Relaxed structures from a DFT study of these cases:
- HfCl4 adsorbed on a full inhibitor layer of aniline (bound by aniline + OH* → C6H6N* + H2O; 3.8 per nm²) on a disordered RuO2 layer on Ru(0001), with 3.8 OH per nm² (a model of ruthenium's native oxide)
- the reaction [C6H6N]* + HfCl4 → Cl* + [C6H6N]HfCl3 at a full inhibitor layer of aniline (bound by aniline + OH* → C6H6N* + H2O; 3.8 per nm²) on a disordered RuO2 layer on Ru(0001), with 3.8 OH per nm² (a model of ruthenium's native oxide)
- the reaction HfCl4 → HfCl3* + Cl* at a full inhibitor layer of aniline (bound by aniline + OH* → C6H6N* + H2O; 3.8 per nm²) on a disordered RuO2 layer on Ru(0001), with 3.8 OH per nm² (a model of ruthenium's native oxide)
- HfCl4 adsorbed on a full inhibitor layer of aniline (bound by aniline + OH* → C6H6N* + H2O; 3.8 per nm²), less one molecule per cell, on a disordered RuO2 layer on Ru(0001), with 3.8 OH per nm² (a model of ruthenium's native oxide)
- the reaction HfCl4 → HfCl3* + Cl* at a full inhibitor layer of aniline (bound by aniline + OH* → C6H6N* + H2O; 3.8 per nm²), less one molecule per cell, on a disordered RuO2 layer on Ru(0001), with 3.8 OH per nm² (a model of ruthenium's native oxide)

They can include metastable forms and reference structures, such as a clean host or a free molecule. Learned potentials proposed many of the starting structures, and made any amorphous part.

A slab (C36Cl4H36HfN6O29Ru91, net moment 5.1 μB), relaxed in r2SCAN+rVV10 with the first 25 atoms held:
203
Lattice="13.485 0 0 -6.7425 11.6784 0 0 0 30" pbc="T T F"
Ru 1.348 0.779 6
Ru 4.045 0.779 6
Ru 6.742 0.779 6
Ru 9.439 0.779 6
Ru 12.136 0.779 6
Ru 0 3.114 6
Ru 2.697 3.114 6
Ru 5.394 3.114 6
Ru 8.091 3.114 6
Ru 10.788 3.114 6
Ru -1.349 5.45 6
Ru 1.348 5.45 6
Ru 4.045 5.45 6
Ru 6.742 5.45 6
Ru 9.439 5.45 6
Ru -2.697 7.786 6
Ru 0 7.786 6
Ru 2.697 7.786 6
Ru 5.394 7.786 6
Ru 8.091 7.786 6
Ru -4.046 10.121 6
Ru -1.349 10.121 6
Ru 1.348 10.121 6
Ru 4.045 10.121 6
Ru 6.742 10.121 6
Ru 5.395 1.547 8.017
Ru -1.364 3.896 8.032
Ru 1.334 3.902 8.022
Ru 4.027 3.88 8.042
Ru 6.757 3.893 8.031
Ru 9.426 3.87 8.01
Ru -2.68 6.232 8.019
Ru -0.016 6.245 8.036
Ru 2.718 6.237 8.034
Ru -1.339 8.568 8.047
Ru 1.355 8.571 8.031
Ru 6.75 8.55 8.045
Ru -5.379 10.921 8.041
Ru -2.704 10.89 8.042
Ru -0.008 1.534 8.083
Ru 8.097 1.548 8.078
Ru 10.796 1.534 8.07
Ru 2.673 1.564 8.075
Ru 5.416 6.22 8.072
Ru 8.074 6.243 8.058
Ru -4.047 8.551 8.053
Ru 4.086 8.586 8.077
Ru -0.005 10.892 8.059
Ru 2.711 10.878 8.088
Ru 5.391 10.929 8.063
Ru 9.443 5.444 10.019
Ru 1.344 5.525 10.037
Ru 6.802 10.25 10.042
Ru 6.689 0.771 10.13
Ru 4.034 0.905 10.136
Ru 2.503 3.135 10.143
Ru 5.512 3.063 10.065
Ru 10.705 3.054 10.075
Ru -0.08 3.202 10.06
Ru 6.775 5.392 10.145
Ru 4.089 5.466 10.109
Ru -2.681 7.747 10.088
Ru 0.009 7.792 10.124
Ru 2.773 7.795 10.086
Ru 1.248 10.039 10.14
Ru -4.018 10.081 10.103
Ru 1.337 0.842 10.204
Ru 9.448 0.845 10.184
Ru 8.085 3.016 10.215
Ru -1.303 5.448 10.176
Ru 5.435 7.71 10.176
Ru 8.177 7.76 10.169
Ru -1.315 10.11 10.166
Ru 12.187 0.854 10.322
Ru 4.251 10.072 10.273
O 2.606 10.771 11.375
O 9.419 2.393 11.625
O -0.643 4.244 11.743
O -2.702 9.948 11.789
O 9.562 5.179 11.898
O 4.065 1.466 12.009
O 1.308 5.988 12.047
O 3.048 8.026 12.035
O 6.538 0.849 12.066
O 2.172 3.426 12.141
Ru 4.136 3.429 12.089
O 4.034 5.402 12.146
O 5.606 7.479 12.182
O 8.397 7.586 12.238
O 5.117 10.05 12.182
O 1.371 1.048 12.252
O 12.094 1.143 12.349
O 6.751 5.013 12.298
Ru 6.839 8.917 12.293
Ru 6.607 11.386 12.317
Ru -3.797 11.607 12.335
Ru 6.608 2.928 12.511
Ru -0.124 7.436 12.635
Ru -2.991 8.085 12.594
Ru 1.728 9.372 12.624
Ru -2.111 5.498 12.68
O -5.251 10.334 12.68
Ru -0.781 10.6 12.742
Ru 0.838 4.423 13.168
Ru 8.362 5.758 13.312
Ru 2.824 6.487 13.292
O 10.925 3.751 13.425
Ru 5.359 6.007 13.447
O -1.328 8.723 13.374
Ru 9.078 3.094 13.57
O 5.122 3.739 13.749
O 0.78 10.568 13.719
H 7.678 1.047 13.82
O -0.517 5.833 13.758
O -3.324 6.571 13.753
O 1.387 7.837 13.843
H 4.709 0.817 13.852
N -2.296 11.508 13.863
N 7.427 1.985 14.15
O 0.051 3.042 14.064
H 4.417 8.26 14.094
O 10.066 1.635 14.236
Ru 11.895 2.193 14.296
H 3.066 4.134 14.473
N 4.207 7.342 14.502
N 2.317 4.828 14.559
Cl 6.588 9.283 14.608
O 6.938 6.32 14.685
O 8.633 4.453 14.842
H 5.339 11.377 14.877
C -2.765 11.219 15.17
N 12.424 0.58 15.265
H 3.279 1.558 15.343
H -2.149 9.155 15.294
C 6.911 1.825 15.457
H 2.943 9.35 15.605
H 0.894 11.482 15.569
H 6.084 3.789 15.663
H 0.579 6.554 15.684
C -2.633 9.979 15.797
C 3.384 0.605 15.854
C 1.954 4.913 15.919
C 4.001 7.499 15.891
N 11.587 3.184 15.968
H -1.49 4.12 15.955
C 7.1 0.584 16.089
C 6.217 2.828 16.135
Hf 8.251 6.051 16.206
C 3.309 8.631 16.332
H 9.974 1.107 16.438
C 1.028 5.857 16.377
H 3.288 3.328 16.482
H 4.998 5.691 16.456
C 12.834 0.425 16.561
Cl -2.892 6.445 16.568
H 0.303 2.354 16.735
H 5.337 10.088 16.719
C 2.543 4.034 16.832
C 4.462 6.565 16.81
C 10.973 2.888 17.135
C -3.083 9.83 17.102
C 2.967 0.448 17.16
C -0.007 1.462 17.265
C 10.167 1.736 17.296
C 5.792 10.909 17.253
C 6.592 0.354 17.355
C 5.711 2.582 17.402
Cl 7.612 7.999 17.406
H -2.987 8.864 17.58
H 2.551 1.292 17.688
C 0.705 5.902 17.725
C 3.087 8.819 17.686
C -3.652 10.894 17.788
H -0.015 11.059 17.813
H 5.19 3.377 17.922
C 5.893 1.354 18.02
H 2.554 9.701 18.023
H -1.66 4.598 18.137
Cl 7.812 4.703 18.067
H -0.009 6.643 18.067
C 2.22 4.096 18.179
C 4.257 6.772 18.165
C 11.203 3.723 18.261
C 9.643 1.436 18.535
H 9.022 0.557 18.648
C 0.193 1.351 18.627
C 1.293 5.025 18.633
C 3.567 7.893 18.608
C 6.035 10.798 18.605
H -4.004 10.762 18.804
H 2.709 3.423 18.875
H 4.65 6.055 18.877
H 5.484 1.173 19.007
H 5.787 9.872 19.11
H 0.639 2.18 19.162
C 13.322 0.191 19.309
C 10.674 3.4 19.488
C 9.893 2.253 19.637
H 1.039 5.078 19.685
H 3.407 8.049 19.668
H 10.864 4.044 20.338
H -0.004 0.118 20.379
H 9.475 2.002 20.604

A slab (C30ClH30N5O29Ru91, net moment 1.1 μB), relaxed in r2SCAN+rVV10 with the first 25 atoms held:
186
Lattice="13.485 0 0 -6.7425 11.6784 0 0 0 30" pbc="T T F"
Ru 1.348 0.779 6
Ru 4.045 0.779 6
Ru 6.742 0.779 6
Ru 9.439 0.779 6
Ru 12.136 0.779 6
Ru 0 3.114 6
Ru 2.697 3.114 6
Ru 5.394 3.114 6
Ru 8.091 3.114 6
Ru 10.788 3.114 6
Ru -1.349 5.45 6
Ru 1.348 5.45 6
Ru 4.045 5.45 6
Ru 6.742 5.45 6
Ru 9.439 5.45 6
Ru -2.697 7.786 6
Ru 0 7.786 6
Ru 2.697 7.786 6
Ru 5.394 7.786 6
Ru 8.091 7.786 6
Ru -4.046 10.121 6
Ru -1.349 10.121 6
Ru 1.348 10.121 6
Ru 4.045 10.121 6
Ru 6.742 10.121 6
Ru 5.379 1.556 8.045
Ru -1.353 3.901 8.038
Ru 1.34 3.896 8.021
Ru 4.032 3.899 8.046
Ru 6.741 3.873 8.035
Ru 9.425 3.878 8.012
Ru -2.677 6.23 8.025
Ru -0.023 6.246 8.033
Ru 2.724 6.241 8.042
Ru 8.085 6.248 8.046
Ru -1.355 8.566 8.046
Ru 1.356 8.57 8.032
Ru 6.745 8.556 8.03
Ru -5.378 10.917 8.041
Ru -2.705 10.906 8.039
Ru 0.005 1.541 8.073
Ru 8.099 1.544 8.076
Ru 10.797 1.535 8.059
Ru 2.681 1.563 8.079
Ru 5.405 6.226 8.059
Ru -4.044 8.552 8.059
Ru 4.081 8.589 8.085
Ru -0.004 10.894 8.054
Ru 2.711 10.873 8.078
Ru 5.392 10.915 8.071
Ru 9.449 5.44 10.029
Ru 1.336 5.52 10.017
Ru 6.682 0.755 10.119
Ru 5.448 3.07 10.106
Ru 10.703 3.057 10.054
Ru -0.048 3.186 10.067
Ru 2.573 3.165 10.147
Ru 6.782 5.368 10.084
Ru 4.091 5.467 10.13
Ru -2.699 7.727 10.112
Ru -0.015 7.804 10.1
Ru 2.771 7.794 10.108
Ru 1.251 10.041 10.13
Ru -3.966 10.074 10.117
Ru -1.304 10.149 10.13
Ru 6.818 10.209 10.054
Ru 1.329 0.819 10.184
Ru 9.46 0.83 10.175
Ru 12.185 0.844 10.208
Ru 4.029 0.87 10.164
Ru 8.088 3.017 10.184
Ru -1.31 5.454 10.193
Ru 5.426 7.705 10.184
Ru 8.156 7.782 10.164
Ru 4.233 10.074 10.286
O 2.577 10.756 11.4
O 9.457 2.387 11.602
O -0.711 4.243 11.755
O 9.53 5.104 11.927
O -2.921 9.845 11.889
O 6.5 0.756 12.042
O 1.154 6.024 11.979
O 4.017 1.382 12.086
O 2.216 3.41 12.115
O 6.913 4.85 12.094
O 2.946 7.972 12.09
O 1.319 0.996 12.237
O 12.002 1.238 12.165
O 4.048 5.348 12.239
O 5.617 7.46 12.154
O 8.376 7.608 12.21
O 5.06 10.009 12.234
Ru 4.15 3.333 12.304
Ru 6.809 8.966 12.251
Ru 6.483 11.44 12.395
Ru 6.658 2.747 12.459
Ru -3.89 11.555 12.454
Ru -0.311 7.426 12.606
Ru 1.598 9.347 12.629
Ru -2.168 5.45 12.745
Ru -3.061 7.992 12.688
Ru -0.936 10.493 12.723
O -5.456 10.324 12.928
Ru 0.854 4.477 13.127
Ru 8.224 5.768 13.26
Ru 5.705 5.899 13.341
Ru 2.604 6.404 13.257
O -1.416 8.684 13.491
Ru 9.087 2.974 13.592
O 10.935 3.738 13.588
O 5.387 3.811 13.712
O 0.656 10.582 13.69
H 7.71 0.862 13.789
O -0.544 5.804 13.77
O 1.204 7.818 13.801
O 0.112 2.985 13.923
O -3.438 6.46 13.854
H 4.399 7.953 13.979
N -2.535 11.265 14.016
O 10.108 1.511 14.135
N 7.465 1.809 14.105
Ru 11.945 2.107 14.068
H 4.577 0.488 14.325
N 12.552 0.141 14.412
N 4.281 7.013 14.369
H -4.44 9.354 14.358
H 4.944 11.279 14.427
H 3.029 4.116 14.491
O 7.015 6.668 14.484
O 8.363 4.311 14.597
N 2.274 4.802 14.581
C -3.649 9.355 15.101
C -2.714 10.397 15.121
H 1.247 1.396 15.259
C 7.181 1.714 15.494
C 6.622 11.438 15.493
H 5.723 3.275 15.595
H 2.893 8.853 15.646
H 8.621 0.134 15.704
C 1.004 0.513 15.84
H 0.641 6.582 15.755
C 4.157 7.118 15.78
C 1.836 4.802 15.923
H 5.414 9.721 15.97
H 9.079 7.62 16.096
C -3.674 8.418 16.131
C 7.9 0.753 16.221
C 6.265 2.531 16.157
H 5.383 5.414 16.218
C 6.281 10.31 16.246
C -1.85 10.517 16.211
H -1.124 11.32 16.231
Cl 11.836 2.598 16.296
C 3.394 8.159 16.316
H 2.946 3.019 16.377
C 0.96 5.776 16.403
C 4.764 6.201 16.632
C 2.256 3.766 16.762
C 1.741 0.161 16.959
H 2.607 0.75 17.238
C -2.778 8.511 17.184
C -1.879 9.576 17.228
C 7.023 9.97 17.366
C 6.051 2.367 17.52
C 7.705 0.627 17.587
C 0.498 5.689 17.706
C 3.249 8.282 17.689
C -5.364 10.741 17.733
H 6.737 9.101 17.947
H 5.321 2.996 18.018
C 4.605 6.325 18.007
H -2.791 7.771 17.976
C 1.785 3.688 18.062
H -0.19 6.443 18.072
H 2.654 9.092 18.092
H -1.182 9.672 18.053
H 1.544 11.577 18.141
C 6.771 1.423 18.243
C 0.901 4.649 18.538
C 3.851 7.362 18.541
H -4.781 10.477 18.606
H 2.097 2.87 18.7
H 5.085 5.609 18.664
H 6.611 1.313 19.308
H 0.522 4.583 19.55
H 3.731 7.453 19.614

A slab (C30Cl4H31HfN5O30Ru91, net moment 5 μB), relaxed in r2SCAN+rVV10 with the first 25 atoms held:
192
Lattice="13.485 0 0 -6.7425 11.6784 0 0 0 27.5" pbc="T T F"
Ru 1.348 0.779 6
Ru 4.045 0.779 6
Ru 6.742 0.779 6
Ru 9.439 0.779 6
Ru 12.136 0.779 6
Ru 0 3.114 6
Ru 2.697 3.114 6
Ru 5.394 3.114 6
Ru 8.091 3.114 6
Ru 10.788 3.114 6
Ru -1.349 5.45 6
Ru 1.348 5.45 6
Ru 4.045 5.45 6
Ru 6.742 5.45 6
Ru 9.439 5.45 6
Ru -2.697 7.786 6
Ru 0 7.786 6
Ru 2.697 7.786 6
Ru 5.394 7.786 6
Ru 8.091 7.786 6
Ru -4.046 10.121 6
Ru -1.349 10.121 6
Ru 1.348 10.121 6
Ru 4.045 10.121 6
Ru 6.742 10.121 6
Ru -1.351 3.903 8.044
Ru 1.341 3.894 8.026
Ru 4.024 3.901 8.041
Ru 6.74 3.877 8.027
Ru 9.43 3.878 8.005
Ru -2.672 6.227 8.03
Ru -0.027 6.245 8.037
Ru 2.72 6.242 8.043
Ru 8.088 6.249 8.043
Ru -1.355 8.568 8.045
Ru 1.354 8.572 8.033
Ru 6.744 8.555 8.027
Ru -5.377 10.917 8.039
Ru -2.708 10.91 8.037
Ru 0.009 1.543 8.072
Ru 8.097 1.543 8.081
Ru 10.797 1.533 8.057
Ru 2.685 1.565 8.084
Ru 5.38 1.555 8.059
Ru 5.401 6.231 8.055
Ru -4.042 8.55 8.057
Ru 4.078 8.588 8.087
Ru -0.004 10.897 8.059
Ru 2.709 10.872 8.075
Ru 5.389 10.909 8.062
Ru 9.442 5.432 10.028
Ru 1.332 5.516 10.022
Ru 6.815 10.206 10.046
Ru 6.683 0.749 10.147
Ru 5.432 3.089 10.092
Ru 10.707 3.055 10.053
Ru -0.041 3.177 10.073
Ru 6.777 5.375 10.068
Ru 4.081 5.46 10.125
Ru -2.701 7.722 10.107
Ru -0.02 7.809 10.101
Ru 2.765 7.791 10.116
Ru 1.249 10.04 10.135
Ru -3.966 10.069 10.114
Ru -1.31 10.153 10.127
Ru 1.334 0.807 10.183
Ru 9.464 0.822 10.179
Ru 12.186 0.848 10.192
Ru 4.035 0.863 10.182
Ru 8.111 3.035 10.166
Ru 2.587 3.169 10.158
Ru -1.314 5.461 10.23
Ru 5.416 7.701 10.187
Ru 8.158 7.78 10.16
Ru 4.225 10.076 10.285
O 2.571 10.75 11.406
O 9.438 2.372 11.602
O -0.756 4.189 11.761
O 9.489 5.084 11.928
O -2.948 9.776 11.888
O 1.119 5.982 11.986
O 6.52 0.769 12.114
O 12.056 1.254 12.124
O 4.01 1.356 12.113
O 2.212 3.378 12.128
O 6.897 4.855 12.051
O 2.923 7.938 12.097
O 1.345 0.962 12.239
O 5.592 7.452 12.152
O 8.37 7.597 12.206
Ru 6.799 8.948 12.231
O 5.061 10.008 12.219
Ru 6.623 2.701 12.311
O 4.024 5.312 12.251
Ru 4.136 3.297 12.369
Ru 6.492 11.433 12.377
Ru -3.872 11.508 12.465
Ru -0.358 7.37 12.597
Ru 1.572 9.321 12.627
Ru -3.064 7.929 12.685
Ru -0.965 10.445 12.732
Ru -2.219 5.364 12.765
O -5.465 10.299 12.915
Ru 0.82 4.438 13.145
Ru 8.188 5.764 13.238
Ru 5.691 5.875 13.318
Ru 2.572 6.367 13.265
O -1.438 8.641 13.509
Ru 9.037 2.746 13.599
O 10.821 3.677 13.651
O 5.434 3.78 13.682
O 0.634 10.571 13.693
O -0.583 5.744 13.787
O 1.162 7.792 13.779
O -3.468 6.413 13.874
O 10.151 1.302 13.975
O 0.053 2.977 13.979
H 4.373 7.913 13.998
N -2.527 11.176 14.026
Ru 11.922 2.02 14.119
H 7.627 0.655 14.242
N 12.589 0.055 14.388
H 4.558 0.402 14.365
O 8.206 4.171 14.368
N 4.264 6.966 14.37
H -4.553 9.398 14.387
H 4.988 11.181 14.422
O 7.002 6.643 14.472
O 7.487 1.574 14.57
H 2.92 4.09 14.614
N 2.194 4.814 14.628
H 1.422 1.2 15.036
C -2.754 10.315 15.135
C -3.805 9.394 15.169
H -1.722 4.77 15.468
C 6.641 11.441 15.515
C 1.079 0.471 15.764
H 1.026 6.966 15.769
C 4.209 7.044 15.786
H 3.233 8.965 15.759
N 11.783 2.167 16.013
C 1.725 4.94 15.961
Cl 4.861 2.102 16.076
H 5.119 5.124 16.119
H -0.981 10.982 16.144
C -1.859 10.352 16.205
H 8.652 7.895 16.295
C -4 8.589 16.286
H 5.274 9.956 16.257
H 2.305 2.932 16.436
C 1.153 6.121 16.432
C 3.649 8.176 16.382
H 11.794 1.257 16.471
C -1.966 4.513 16.486
C 6.184 10.51 16.452
C 4.685 6.005 16.58
Hf 7.187 1.738 16.652
Cl 9.071 0.228 16.759
C 1.864 3.844 16.814
C 11.535 3.167 16.892
C 1.76 0.27 16.955
H 2.679 0.811 17.148
H -2.259 6.524 17.078
C -2.07 9.574 17.329
Cl 7.898 3.798 17.399
C -2.259 5.495 17.405
C -3.158 8.706 17.382
C 6.868 10.32 17.643
C 0.787 6.209 17.766
C 3.59 8.28 17.764
C -5.462 11.049 17.904
C 4.611 6.108 17.962
C 1.465 3.933 18.137
H 0.373 7.14 18.136
C 11.291 2.841 18.249
H 3.153 9.166 18.211
H -1.382 9.657 18.162
H -3.344 8.122 18.275
H 6.489 9.601 18.361
H 11.303 1.799 18.55
C 0.942 5.126 18.624
H 4.982 5.293 18.572
C 4.073 7.245 18.558
Cl 6.424 0.737 18.669
C -2.523 5.171 18.733
H 1.579 3.074 18.788
H -4.923 10.907 18.832
C 11.007 3.839 19.153
H -2.751 5.952 19.449
H 4.018 7.317 19.638
H 0.649 5.209 19.663
H 10.806 3.588 20.188

A slab (C30Cl4H31HfN5O30Ru91, net moment 2.4 μB), relaxed in r2SCAN+rVV10 with the first 25 atoms held:
192
Lattice="13.485 0 0 -6.7425 11.6784 0 0 0 27.5" pbc="T T F"
Ru 1.348 0.779 6
Ru 4.045 0.779 6
Ru 6.742 0.779 6
Ru 9.439 0.779 6
Ru 12.136 0.779 6
Ru 0 3.114 6
Ru 2.697 3.114 6
Ru 5.394 3.114 6
Ru 8.091 3.114 6
Ru 10.788 3.114 6
Ru -1.349 5.45 6
Ru 1.348 5.45 6
Ru 4.045 5.45 6
Ru 6.742 5.45 6
Ru 9.439 5.45 6
Ru -2.697 7.786 6
Ru 0 7.786 6
Ru 2.697 7.786 6
Ru 5.394 7.786 6
Ru 8.091 7.786 6
Ru -4.046 10.121 6
Ru -1.349 10.121 6
Ru 1.348 10.121 6
Ru 4.045 10.121 6
Ru 6.742 10.121 6
Ru -1.348 3.907 8.038
Ru 1.34 3.893 8.023
Ru 4.023 3.896 8.043
Ru 6.744 3.871 8.013
Ru 9.428 3.881 8.017
Ru -2.669 6.228 8.038
Ru -0.034 6.245 8.045
Ru 2.711 6.247 8.04
Ru 5.388 6.238 8.039
Ru 8.095 6.253 8.034
Ru -1.354 8.568 8.039
Ru 1.349 8.574 8.032
Ru 6.743 8.551 8.027
Ru -5.373 10.913 8.042
Ru -2.709 10.917 8.04
Ru 0.013 1.54 8.076
Ru 8.098 1.538 8.084
Ru 10.8 1.531 8.061
Ru 2.691 1.561 8.088
Ru 5.383 1.555 8.068
Ru -4.041 8.551 8.057
Ru 4.071 8.589 8.093
Ru -0.007 10.91 8.052
Ru 2.712 10.874 8.056
Ru 5.389 10.907 8.065
Ru 6.755 5.396 10.02
Ru 9.433 5.433 10.034
Ru 1.323 5.508 10.021
Ru 6.813 10.19 10.043
Ru 5.446 3.095 10.101
Ru 10.71 3.051 10.062
Ru -0.047 3.18 10.068
Ru 4.058 5.464 10.11
Ru -2.702 7.719 10.108
Ru -0.023 7.822 10.099
Ru 2.756 7.791 10.131
Ru -3.953 10.057 10.127
Ru -1.304 10.15 10.106
Ru 1.262 10.064 10.11
Ru 1.355 0.791 10.188
Ru 6.694 0.78 10.176
Ru 9.469 0.829 10.183
Ru 12.192 0.845 10.196
Ru 4.05 0.853 10.193
Ru 8.119 3.035 10.174
Ru 2.565 3.152 10.164
Ru 5.402 7.705 10.183
Ru 8.153 7.778 10.163
Ru -1.327 5.468 10.285
Ru 4.22 10.085 10.291
O 2.566 10.75 11.405
O 9.446 2.334 11.577
O -0.787 4.116 11.776
O 9.405 5.019 11.929
O -3.056 9.655 11.942
O 6.745 4.995 11.97
O 1.076 5.922 11.986
O 6.694 1.048 12.122
O 12.108 1.239 12.131
O 4.063 1.305 12.143
O 2.186 3.35 12.136
O 2.899 7.897 12.125
O 1.397 0.926 12.242
O 3.977 5.296 12.202
O 5.538 7.484 12.165
O 8.337 7.565 12.234
Ru 6.79 8.94 12.232
O 5.071 10.022 12.217
Ru 4.122 3.261 12.314
Ru 6.674 2.928 12.402
Ru 6.53 11.414 12.375
Ru 1.503 9.242 12.537
Ru -3.842 11.455 12.496
Ru -0.445 7.258 12.585
Ru -3.128 7.812 12.724
Ru -1.066 10.233 12.695
Ru -2.299 5.231 12.81
O -5.452 10.264 12.932
Ru 0.79 4.376 13.151
Ru 8.084 5.738 13.176
Ru 5.589 5.914 13.323
Ru 2.526 6.321 13.258
O -1.503 8.503 13.558
O 0.557 10.519 13.57
O 10.765 3.488 13.731
O 5.311 3.847 13.698
O 1.094 7.738 13.73
Ru 9.136 2.392 13.751
O 7.919 3.854 13.796
O -0.645 5.65 13.799
O -3.56 6.276 13.898
O 10.332 0.987 14.015
O 0.065 2.924 14.028
H 4.267 7.927 14.036
N -2.519 11.08 14.049
Ru 12.003 1.887 14.17
H 7.61 0.359 14.273
H 4.635 0.285 14.368
N 4.186 6.976 14.403
H -4.552 9.322 14.42
N 5.981 11.634 14.417
O 6.953 6.54 14.505
H 5.123 11.081 14.467
H 2.916 4.048 14.577
N 2.184 4.763 14.614
O 7.649 1.248 14.714
H 1.532 1.154 15.057
C -3.799 9.308 15.198
C -2.748 10.232 15.164
H -1.637 4.617 15.496
C 6.789 11.358 15.537
C 1.206 0.42 15.786
H 1.004 6.897 15.764
C 4.161 7.042 15.819
H 3.249 8.995 15.832
C 1.749 4.887 15.955
Cl 5.015 2.011 16.064
N 11.867 2.024 16.076
H 5.033 5.096 16.113
C -1.851 10.27 16.233
H -0.986 10.919 16.176
H 8.679 7.79 16.314
C -3.976 8.489 16.306
H 5.454 9.842 16.28
H 2.403 2.902 16.431
C 1.166 6.061 16.432
C 3.653 8.187 16.437
H 11.884 1.116 16.54
C -1.879 4.373 16.518
C 6.349 10.421 16.477
C 4.635 5.985 16.593
Hf 7.32 1.578 16.712
C 1.942 3.804 16.814
C 11.62 3.032 16.942
Cl 9.218 0.101 17.007
C 1.886 0.242 16.982
Cl 8.113 3.715 17.096
H -2.182 6.394 17.076
H 2.791 0.807 17.175
C -2.047 9.477 17.348
C -2.177 5.369 17.42
C -3.124 8.595 17.396
C 7.03 10.259 17.674
C 0.838 6.154 17.774
C 3.64 8.282 17.821
C -5.32 11.018 17.935
C 4.61 6.084 17.976
C 1.575 3.895 18.146
H 0.418 7.08 18.15
H -1.357 9.559 18.18
C 11.377 2.727 18.305
H -3.298 7.995 18.281
H 3.245 9.178 18.286
H 6.664 9.538 18.396
H 11.389 1.69 18.622
C 1.038 5.08 18.635
H 4.978 5.256 18.57
C 4.119 7.23 18.594
Cl 6.477 0.745 18.776
H 1.727 3.046 18.802
C -2.444 5.064 18.753
H -4.782 10.897 18.867
C 11.091 3.738 19.193
H -2.678 5.855 19.457
H 0.772 5.166 19.682
H 4.103 7.299 19.675
H 10.891 3.503 20.231
